Relaxed structures from a DFT study of C on As's site at the Ga core of the 30° Shockley partial in GaAs (F-43m)

They can include metastable forms and reference structures, such as a clean host or a free molecule. Learned potentials proposed many of the starting structures, and made any amorphous part.

The defect in the perfect supercell (As287CGa288, charge -1), relaxed in r2SCAN:
576
Lattice="20.8284 -19.6372 0 20.8284 19.6372 0 0 0 16.0337" pbc="T T T"
As 20.82 -17.189 -0.001
Ga 23.134 -16.367 -0.002
As 16.199 -13.918 -0.001
As 23.14 -13.911 -0.001
Ga 18.51 -13.096 -0.001
Ga 25.456 -13.089 -0.001
As 11.572 -10.64 0
As 18.514 -10.639 0
As 25.461 -10.635 -0.002
Ga 13.886 -9.82 0
Ga 20.828 -9.819 0
As 13.886 -7.364 0
As 20.83 -7.363 0
Ga 9.256 -6.547 0
Ga 16.2 -6.544 0
Ga 23.147 -6.546 0
As 9.254 -4.091 0
As 16.202 -4.089 0
As 23.153 -4.091 0.001
Ga 4.618 -3.275 0
Ga 11.569 -3.27 0
Ga 18.518 -3.27 0
Ga 25.473 -3.277 -0.001
As 4.623 -0.819 -0.001
As 11.57 -0.815 0
As 18.516 -0.814 0
As 25.466 -0.821 -0.001
Ga 6.938 0.003 -0.001
Ga 13.885 0.006 0
Ga 20.833 0.001 0.001
As 27.778 2.446 -0.001
As 6.941 2.459 -0.001
As 13.885 2.461 0
As 20.831 2.456 0
Ga 9.255 3.283 -0.001
Ga 16.198 3.284 0
Ga 23.147 3.271 0
Ga 30.096 3.258 -0.001
As 9.259 5.738 -0.001
As 16.197 5.74 -0.002
As 23.144 5.726 0
As 30.089 5.717 0.001
Ga 25.46 6.542 0.001
Ga 32.401 6.54 0
Ga 18.513 6.554 -0.001
As 18.51 9.007 -0.001
As 25.457 8.998 0
Ga 20.824 9.821 0.001
Ga 27.772 9.814 0
As 20.821 12.275 -0.002
As 27.77 12.27 0
Ga 16.173 13.109 0.007
Ga 23.135 13.09 -0.001
As 33.543 -4.083 1.913
Ga 19.664 -16.369 2.003
As 19.67 -13.912 2.003
As 26.613 -13.908 2.003
Ga 15.042 -13.098 2.002
Ga 21.984 -13.092 2.003
As 15.043 -10.641 2.004
As 21.988 -10.636 2.003
As 28.931 -10.631 2.003
Ga 10.415 -9.822 2.005
Ga 17.357 -9.82 2.004
Ga 24.304 -9.816 2.002
Ga 31.245 -9.799 2.002
As 10.414 -7.365 2.005
As 17.358 -7.364 2.004
As 24.307 -7.361 2.003
As 31.252 -7.351 1.992
Ga 12.728 -6.545 2.004
Ga 19.673 -6.544 2.005
Ga 26.626 -6.543 1.999
Ga 33.576 -6.526 1.99
As 5.779 -4.093 2.004
As 12.728 -4.089 2.005
As 19.677 -4.088 2.005
As 26.658 -4.09 1.989
Ga 8.094 -3.272 2.004
Ga 15.044 -3.269 2.005
Ga 21.995 -3.273 2.005
Ga 28.996 -3.283 1.964
Ga 35.858 -3.298 1.99
As 1.145 -0.821 2.001
As 8.097 -0.816 2.004
As 15.043 -0.814 2.005
As 21.991 -0.818 2.005
As 28.944 -0.83 1.994
As 35.861 -0.833 1.992
Ga 31.275 -0.061 1.963
Ga 3.46 -0.003 2.002
Ga 10.411 0.005 2.003
Ga 17.358 0.006 2.005
Ga 24.31 -0.004 2.003
Ga 38.168 -0.01 2.002
As 31.256 2.412 1.989
As 38.181 2.448 2.003
As 3.466 2.453 2.003
As 10.413 2.461 2.003
As 17.356 2.462 2.004
As 24.305 2.452 2.004
Ga 5.78 3.275 2.003
Ga 12.727 3.284 2.003
Ga 19.673 3.276 2.004
Ga 26.622 3.265 2.003
Ga 33.558 3.259 1.999
As 12.726 5.74 2.001
As 19.67 5.731 2.004
As 26.617 5.722 2.005
As 33.557 5.718 2.003
Ga 21.986 6.546 2.005
Ga 28.933 6.537 2.005
Ga 8.1 6.553 2.003
Ga 15.035 6.577 1.994
As 15.027 9.036 1.983
As 21.984 9.001 2.004
As 28.93 8.994 2.005
Ga 17.349 9.829 2.002
Ga 24.299 9.817 2.005
As 17.348 12.279 2
As 24.296 12.272 2.004
Ga 19.659 13.095 2.001
Ga 26.611 13.088 2.004
As 19.631 15.548 1.983
Ga 21.953 16.36 1.994
As 20.824 -17.185 4.008
Ga 23.137 -16.366 4.008
As 16.2 -13.913 4.008
As 23.141 -13.91 4.008
Ga 18.513 -13.093 4.008
Ga 25.456 -13.09 4.008
As 11.572 -10.642 4.008
As 18.515 -10.637 4.008
As 25.459 -10.635 4.008
Ga 13.886 -9.821 4.008
Ga 20.83 -9.817 4.008
Ga 27.774 -9.815 4.007
As 13.886 -7.365 4.008
As 20.833 -7.362 4.008
As 27.778 -7.362 4.006
Ga 9.254 -6.547 4.009
Ga 16.201 -6.544 4.009
Ga 23.15 -6.545 4.007
Ga 30.098 -6.548 3.999
As 9.252 -4.091 4.009
As 16.203 -4.088 4.009
As 23.165 -4.09 4.004
As 30.099 -4.095 4.001
As 37.018 -4.092 4.006
Ga 4.613 -3.275 4.005
Ga 11.568 -3.27 4.009
Ga 18.52 -3.269 4.011
Ga 25.49 -3.278 3.997
Ga 32.416 -3.285 3.962
As 4.621 -0.82 4.007
As 11.569 -0.815 4.008
As 18.517 -0.813 4.01
As 25.47 -0.822 4.005
As 32.408 -0.831 4.001
As 39.335 -0.821 4.006
Ga 6.936 0.001 4.008
Ga 13.884 0.007 4.008
Ga 20.835 0.001 4.009
Ga 27.79 -0.013 4.002
Ga 34.72 -0.013 3.999
Ga 41.647 -0.004 4.008
As 27.78 2.444 4.005
As 34.715 2.446 4.006
As 6.939 2.456 4.008
As 13.883 2.462 4.008
As 20.831 2.456 4.009
Ga 30.102 3.244 3.997
Ga 9.253 3.278 4.008
Ga 16.197 3.288 4.005
Ga 23.148 3.27 4.01
Ga 37.026 3.268 4.007
As 9.255 5.731 4.008
As 16.193 5.745 4.001
As 23.144 5.726 4.01
As 30.093 5.706 4.004
Ga 25.46 6.541 4.009
Ga 32.403 6.537 4.007
Ga 11.57 6.556 4.008
Ga 18.511 6.552 4.007
As 11.57 9.008 4.006
As 18.508 9.005 4.006
As 25.457 8.997 4.009
Ga 13.884 9.832 4.006
Ga 20.823 9.822 4.007
Ga 27.773 9.812 4.01
As 13.881 12.282 4.006
As 20.822 12.276 4.006
As 27.769 12.269 4.01
Ga 16.196 13.093 4.008
Ga 23.135 13.091 4.007
As 23.124 15.546 4.001
Ga 18.501 16.36 4.006
Ga 19.666 -16.367 6.013
As 19.67 -13.911 6.013
As 26.613 -13.908 6.013
Ga 15.043 -13.095 6.013
Ga 21.984 -13.091 6.013
As 15.044 -10.639 6.013
As 21.987 -10.636 6.013
As 28.93 -10.633 6.013
Ga 17.358 -9.819 6.013
Ga 24.302 -9.817 6.013
As 10.413 -7.366 6.013
As 17.36 -7.362 6.013
As 24.306 -7.362 6.013
As 31.245 -7.36 6.013
Ga 12.727 -6.546 6.013
Ga 19.676 -6.543 6.013
Ga 26.625 -6.547 6.013
Ga 33.56 -6.539 6.013
As 5.773 -4.092 6.013
As 12.727 -4.09 6.013
As 19.685 -4.088 6.013
As 26.631 -4.093 6.013
As 33.55 -4.087 6.014
Ga 8.089 -3.272 6.013
Ga 15.043 -3.269 6.013
Ga 22.007 -3.273 6.013
Ga 28.95 -3.28 6.013
Ga 35.865 -3.28 6.014
As 1.15 -0.82 6.013
As 8.094 -0.817 6.013
As 15.042 -0.813 6.013
As 21.995 -0.818 6.013
As 28.939 -0.826 6.013
As 35.868 -0.823 6.013
Ga 3.463 -0.001 6.013
Ga 10.41 0.004 6.013
Ga 17.357 0.01 6.013
Ga 24.314 -0.007 6.013
Ga 31.257 -0.019 6.013
Ga 38.18 -0.007 6.013
As 24.308 2.45 6.013
As 31.25 2.438 6.013
As 3.467 2.454 6.013
As 10.411 2.458 6.013
As 17.353 2.467 6.013
As 38.183 2.451 6.013
Ga 5.781 3.275 6.013
Ga 12.726 3.281 6.013
Ga 19.672 3.277 6.013
Ga 26.626 3.262 6.013
Ga 33.562 3.262 6.013
As 12.726 5.734 6.013
As 19.668 5.731 6.013
As 26.619 5.719 6.013
As 33.559 5.72 6.013
Ga 21.985 6.547 6.013
Ga 28.938 6.526 6.013
Ga 8.099 6.551 6.013
Ga 15.04 6.557 6.013
As 15.038 9.009 6.013
As 21.981 9.002 6.013
As 28.932 8.986 6.013
Ga 10.417 9.825 6.013
Ga 17.354 9.823 6.013
Ga 24.297 9.818 6.013
Ga 31.243 9.814 6.013
As 17.354 12.275 6.013
As 24.295 12.273 6.013
Ga 19.666 13.092 6.013
Ga 26.609 13.09 6.013
As 19.662 15.546 6.013
Ga 21.974 16.361 6.013
As 20.824 -17.185 8.017
Ga 23.137 -16.366 8.017
As 16.2 -13.913 8.017
As 23.141 -13.91 8.017
Ga 18.513 -13.093 8.018
Ga 25.456 -13.09 8.018
As 11.572 -10.642 8.017
As 18.516 -10.637 8.017
As 25.459 -10.635 8.017
Ga 13.886 -9.821 8.017
Ga 20.831 -9.817 8.018
Ga 27.774 -9.815 8.018
As 13.886 -7.365 8.017
As 20.833 -7.362 8.017
As 27.778 -7.362 8.019
Ga 9.255 -6.547 8.016
Ga 16.201 -6.545 8.017
Ga 23.151 -6.545 8.018
Ga 30.098 -6.548 8.027
As 9.252 -4.091 8.016
As 16.203 -4.089 8.016
As 23.164 -4.09 8.022
As 30.1 -4.095 8.025
As 37.017 -4.091 8.022
Ga 4.613 -3.275 8.02
Ga 11.568 -3.27 8.016
Ga 18.52 -3.269 8.015
Ga 25.489 -3.278 8.029
As 4.621 -0.82 8.018
As 11.569 -0.815 8.017
As 18.517 -0.813 8.016
As 25.47 -0.823 8.02
As 32.408 -0.831 8.025
As 39.335 -0.821 8.02
Ga 6.936 0.001 8.018
Ga 13.884 0.007 8.017
Ga 20.835 0.001 8.016
Ga 27.79 -0.013 8.024
Ga 34.721 -0.012 8.026
Ga 41.647 -0.004 8.018
As 27.78 2.444 8.02
As 34.715 2.446 8.019
As 6.939 2.456 8.018
As 13.883 2.462 8.018
As 20.831 2.456 8.016
Ga 30.102 3.244 8.029
Ga 9.254 3.278 8.017
Ga 16.197 3.288 8.02
Ga 23.148 3.27 8.016
Ga 37.026 3.267 8.018
As 9.256 5.732 8.017
As 16.193 5.744 8.024
As 23.144 5.726 8.016
As 30.093 5.706 8.022
Ga 25.46 6.541 8.016
Ga 32.402 6.537 8.018
Ga 11.57 6.556 8.018
Ga 18.511 6.552 8.018
As 11.57 9.008 8.02
As 18.509 9.005 8.02
As 25.457 8.997 8.016
Ga 13.884 9.833 8.021
Ga 20.823 9.822 8.019
Ga 27.773 9.812 8.015
As 13.881 12.283 8.021
As 20.822 12.276 8.02
As 27.769 12.269 8.016
Ga 16.196 13.093 8.018
Ga 23.135 13.091 8.018
As 23.124 15.546 8.024
Ga 18.5 16.36 8.021
Ga 32.417 -3.286 8.067
Ga 19.664 -16.369 10.022
As 19.67 -13.912 10.022
As 26.613 -13.908 10.022
Ga 15.042 -13.098 10.023
Ga 21.984 -13.092 10.022
As 15.043 -10.641 10.022
As 21.988 -10.636 10.022
As 28.931 -10.631 10.023
Ga 10.415 -9.822 10.02
Ga 17.357 -9.82 10.021
Ga 24.304 -9.816 10.023
Ga 31.245 -9.799 10.024
As 10.414 -7.365 10.02
As 17.358 -7.364 10.021
As 24.307 -7.361 10.022
As 31.251 -7.351 10.034
Ga 12.728 -6.545 10.021
Ga 19.673 -6.544 10.021
Ga 26.626 -6.543 10.026
Ga 33.575 -6.526 10.038
As 5.779 -4.093 10.021
As 12.728 -4.089 10.02
As 19.677 -4.088 10.02
As 26.658 -4.09 10.037
Ga 8.094 -3.272 10.021
Ga 15.044 -3.269 10.02
Ga 21.995 -3.273 10.021
Ga 35.858 -3.298 10.038
As 1.145 -0.821 10.024
As 8.097 -0.816 10.021
As 15.043 -0.814 10.021
As 21.991 -0.818 10.021
As 28.944 -0.83 10.031
As 35.861 -0.833 10.034
Ga 3.46 -0.003 10.023
Ga 10.411 0.005 10.021
Ga 17.358 0.006 10.021
Ga 24.31 -0.004 10.023
Ga 38.168 -0.01 10.024
As 31.256 2.411 10.037
As 38.181 2.448 10.023
As 3.466 2.453 10.022
As 10.413 2.461 10.022
As 17.356 2.462 10.021
As 24.304 2.452 10.021
Ga 5.78 3.275 10.022
Ga 12.727 3.284 10.023
Ga 19.673 3.276 10.021
Ga 26.622 3.265 10.023
Ga 33.558 3.259 10.026
As 12.726 5.74 10.024
As 19.67 5.731 10.022
As 26.617 5.722 10.021
As 33.557 5.718 10.022
Ga 21.986 6.546 10.021
Ga 28.933 6.537 10.02
Ga 8.1 6.554 10.022
Ga 15.035 6.577 10.031
As 15.027 9.037 10.043
As 21.984 9.001 10.021
As 28.93 8.994 10.02
Ga 17.349 9.829 10.024
Ga 24.299 9.817 10.021
As 17.348 12.279 10.027
As 24.296 12.272 10.021
Ga 19.658 13.095 10.024
Ga 26.611 13.088 10.021
As 19.631 15.548 10.043
Ga 21.953 16.36 10.031
As 33.543 -4.083 10.117
Ga 28.996 -3.284 10.063
Ga 31.276 -0.062 10.064
As 20.819 -17.189 12.027
Ga 23.134 -16.367 12.027
As 16.198 -13.918 12.027
As 23.14 -13.911 12.026
Ga 18.51 -13.096 12.026
Ga 25.456 -13.088 12.027
As 11.572 -10.64 12.025
As 18.514 -10.639 12.026
As 25.461 -10.635 12.027
Ga 13.886 -9.82 12.025
Ga 20.828 -9.819 12.025
Ga 27.777 -9.81 12.029
As 13.886 -7.364 12.025
As 20.83 -7.363 12.025
As 27.78 -7.36 12.028
Ga 9.255 -6.547 12.025
Ga 16.2 -6.544 12.025
Ga 23.147 -6.546 12.025
Ga 30.095 -6.529 12.049
As 9.254 -4.091 12.025
As 16.202 -4.089 12.025
As 23.153 -4.091 12.025
Ga 4.618 -3.274 12.025
Ga 11.569 -3.27 12.025
Ga 18.518 -3.27 12.025
Ga 25.473 -3.277 12.027
As 4.623 -0.819 12.026
As 11.57 -0.815 12.025
As 18.516 -0.814 12.025
As 25.466 -0.821 12.026
As 39.323 -0.828 12.029
Ga 6.938 0.003 12.026
Ga 13.885 0.006 12.025
Ga 20.833 0.001 12.025
Ga 27.787 -0.011 12.035
Ga 34.7 -0.018 12.05
Ga 41.637 -0.009 12.028
As 27.777 2.446 12.027
As 34.712 2.441 12.028
As 6.941 2.459 12.026
As 13.885 2.461 12.026
As 20.83 2.456 12.025
Ga 9.255 3.283 12.026
Ga 16.198 3.284 12.025
Ga 23.147 3.271 12.025
Ga 30.095 3.258 12.026
Ga 37.021 3.261 12.029
As 9.259 5.738 12.026
As 16.196 5.74 12.027
As 23.144 5.726 12.025
As 30.089 5.717 12.024
Ga 25.46 6.542 12.025
Ga 32.401 6.54 12.025
Ga 11.572 6.566 12.028
Ga 18.513 6.554 12.026
As 11.573 9.021 12.029
As 18.51 9.007 12.027
As 25.457 8.998 12.025
Ga 20.824 9.821 12.025
Ga 27.772 9.814 12.025
As 20.821 12.275 12.027
As 27.77 12.27 12.025
Ga 16.173 13.11 12.02
Ga 23.135 13.09 12.026
As 23.13 15.545 12.027
As 30.185 -4.085 12.068
As 36.939 -4.084 12.088
As 32.426 -0.917 12.069
Ga 13.868 9.891 12.053
As 13.848 12.353 12.087
Ga 18.439 16.355 12.053
Ga 32.597 -3.414 12.361
Ga 19.648 -16.387 14.03
As 19.662 -13.925 14.03
As 26.623 -13.897 14.029
Ga 15.042 -13.095 14.03
Ga 21.976 -13.099 14.029
As 15.043 -10.639 14.029
As 21.983 -10.642 14.03
As 28.956 -10.603 14.03
Ga 10.415 -9.822 14.03
Ga 17.357 -9.819 14.03
Ga 24.299 -9.82 14.03
Ga 31.276 -9.749 14.03
As 10.414 -7.365 14.029
As 17.358 -7.363 14.03
As 24.301 -7.365 14.03
As 31.314 -7.286 14.03
Ga 12.728 -6.545 14.029
Ga 19.673 -6.544 14.03
Ga 26.619 -6.546 14.03
Ga 33.556 -6.136 14.031
As 5.78 -4.092 14.029
As 12.728 -4.09 14.029
As 19.677 -4.089 14.03
As 26.627 -4.093 14.03
C 33.556 -4.095 14.033
Ga 35.481 -3.415 14.031
Ga 8.094 -3.272 14.03
Ga 15.043 -3.269 14.03
Ga 21.995 -3.273 14.03
Ga 28.954 -3.299 14.03
As 35.82 -0.916 14.03
As 1.149 -0.82 14.03
As 8.097 -0.816 14.029
As 15.043 -0.814 14.03
As 21.99 -0.818 14.03
As 28.948 -0.834 14.03
Ga 38.127 -0.057 14.03
Ga 3.463 0 14.029
Ga 10.412 0.005 14.029
Ga 17.358 0.006 14.03
Ga 24.308 -0.004 14.03
Ga 31.274 -0.019 14.03
As 31.248 2.44 14.029
As 38.162 2.415 14.03
As 3.47 2.457 14.029
As 10.413 2.46 14.029
As 17.356 2.462 14.03
As 24.304 2.452 14.03
Ga 5.785 3.283 14.029
Ga 12.727 3.283 14.03
Ga 19.673 3.277 14.03
Ga 26.621 3.267 14.03
Ga 33.558 3.265 14.03
As 12.728 5.738 14.03
As 19.671 5.731 14.03
As 26.617 5.723 14.03
As 33.557 5.723 14.03
Ga 21.986 6.547 14.03
Ga 28.933 6.536 14.03
Ga 8.111 6.574 14.029
Ga 15.039 6.567 14.029
As 15.037 9.022 14.029
As 21.984 9.001 14.03
As 28.93 8.994 14.03
Ga 17.352 9.838 14.03
Ga 24.298 9.817 14.03
As 17.339 12.286 14.03
As 24.297 12.272 14.029
Ga 19.652 13.09 14.03
Ga 26.611 13.089 14.03
As 19.65 15.544 14.03
Ga 21.965 16.362 14.029
Ga 32.595 -3.414 15.702
Ga 27.777 -9.81 16.03
As 27.78 -7.36 16.031
Ga 30.095 -6.529 16.011
As 30.184 -4.085 15.993
As 36.94 -4.084 15.974
As 32.426 -0.917 15.993
As 39.323 -0.827 16.03
Ga 27.787 -0.012 16.024
Ga 34.7 -0.017 16.01
Ga 41.637 -0.009 16.031
As 34.712 2.442 16.032
Ga 37.022 3.261 16.03
Ga 11.572 6.566 16.031
As 11.572 9.021 16.031
Ga 13.868 9.889 16.007
As 13.848 12.352 15.974
As 23.13 15.545 16.032
Ga 18.44 16.356 16.006
